Relaxed crystal structures

Na3LiHf2S6 (C2/m), relaxed in HSE06:
{"group": "C2/m", "cell": {"a": 6.619, "b": 11.409, "c": 6.735, "beta": 107.77}, "sites": [["Na", "2a", 0, 0, 0], ["Na", "4h", 0, 0.1571, 0.5], ["Li", "2d", 0, 0.5, 0.5], ["Hf", "4g", 0, 0.3313, 0], ["S", "4i", 0.3023, 0, 0.7658], ["S", "8j", 0.2474, 0.3203, 0.7758]]}
